Relaxed crystal structures

LiSb (P4/mmm), relaxed in r2SCAN:
{"group": "P4/mmm", "cell": {"a": 3.161, "c": 4.325}, "sites": [["Sb", "1a", 0, 0, 0], ["Li", "1d", 0.5, 0.5, 0.5]]}

InSb (F-43m), relaxed in PBEsol:
{"group": "F-43m", "cell": {"a": 6.518}, "sites": [["In", "4a", 0, 0, 0], ["Sb", "4c", 0.25, 0.25, 0.25]]}

MgSb (P63/mmc), relaxed in r2SCAN:
{"group": "P6_3/mmc", "cell": {"a": 4.421, "c": 6.138}, "sites": [["Mg", "2a", 0, 0, 0], ["Sb", "2c", "1/3", "2/3", 0.25]]}

MgTe (P63/mmc), no spin, relaxed in r2SCAN:
{"group": "P6_3/mmc", "cell": {"a": 4.21, "c": 6.862}, "sites": [["Mg", "2a", 0, 0, 0], ["Te", "2c", "1/3", "2/3", 0.25]]}

NaSb (P4/mmm), relaxed in r2SCAN:
{"group": "P4/mmm", "cell": {"a": 3.266, "c": 4.809}, "sites": [["Sb", "1a", 0, 0, 0], ["Na", "1d", 0.5, 0.5, 0.5]]}

InSb (P63mc), no spin, relaxed in r2SCAN:
{"group": "P6_3mc", "cell": {"a": 4.623, "c": 7.613}, "sites": [["In", "2b", "1/3", "2/3", 0], ["Sb", "2b", "1/3", "2/3", 0.374]]}
